Relaxed crystal structures

Co3Si (P63/mmc), relaxed in PBE:
{"group": "P6_3/mmc", "cell": {"a": 4.949, "c": 3.95}, "sites": [["Co", "6h", 0.8334, 0.6668, 0.25], ["Si", "2c", "1/3", "2/3", 0.25]]}

Li3Al (P63/mmc), relaxed in PBE:
{"group": "P6_3/mmc", "cell": {"a": 5.783, "c": 4.738}, "sites": [["Li", "6h", 0.8279, 0.6558, 0.25], ["Al", "2c", "1/3", "2/3", 0.25]]}

Li3Al (Cmcm), no spin, relaxed in PBE:
{"group": "Cmcm", "cell": {"a": 7.287, "b": 8.396, "c": 4.405}, "sites": [["Al", "4c", 0, 0.4013, 0.25], ["Li", "4c", 0, 0.82, 0.25], ["Li", "8g", 0.2761, 0.6184, 0.25]]}

TiAl3 (P63/mmc), relaxed in PBE:
{"group": "P6_3/mmc", "cell": {"a": 5.58, "c": 4.71}, "sites": [["Al", "6h", 0.8345, 0.669, 0.25], ["Ti", "2c", "1/3", "2/3", 0.25]]}

MnFe3 (P63/mmc), relaxed in PBE:
{"group": "P6_3/mmc", "cell": {"a": 4.974, "c": 3.977}, "sites": [["Fe", "6h", 0.837, 0.674, 0.25], ["Mn", "2c", "1/3", "2/3", 0.25]]}

MnFe3 (P63/mmc), no spin, relaxed in PBE:
{"group": "P6_3/mmc", "cell": {"a": 4.935, "c": 3.906}, "sites": [["Fe", "6h", 0.8332, 0.6664, 0.25], ["Mn", "2c", "1/3", "2/3", 0.25]]}

Mn3Fe (P63/mmc), relaxed in PBE:
{"group": "P6_3/mmc", "cell": {"a": 4.96, "c": 3.978}, "sites": [["Mn", "6h", 0.8343, 0.6686, 0.25], ["Fe", "2c", "1/3", "2/3", 0.25]]}

Mn3Fe (P63/mmc), no spin, relaxed in PBE:
{"group": "P6_3/mmc", "cell": {"a": 4.959, "c": 3.965}, "sites": [["Mn", "6h", 0.8343, 0.6686, 0.25], ["Fe", "2c", "1/3", "2/3", 0.25]]}

Mn3Si (P63/mmc), relaxed in PBE:
{"group": "P6_3/mmc", "cell": {"a": 5.057, "c": 4.141}, "sites": [["Mn", "6h", 0.8341, 0.6682, 0.25], ["Si", "2c", "1/3", "2/3", 0.25]]}

VCo3 (P63/mmc), relaxed in PBE:
{"group": "P6_3/mmc", "cell": {"a": 4.991, "c": 4.016}, "sites": [["Co", "6h", 0.8367, 0.6734, 0.25], ["V", "2c", "1/3", "2/3", 0.25]]}
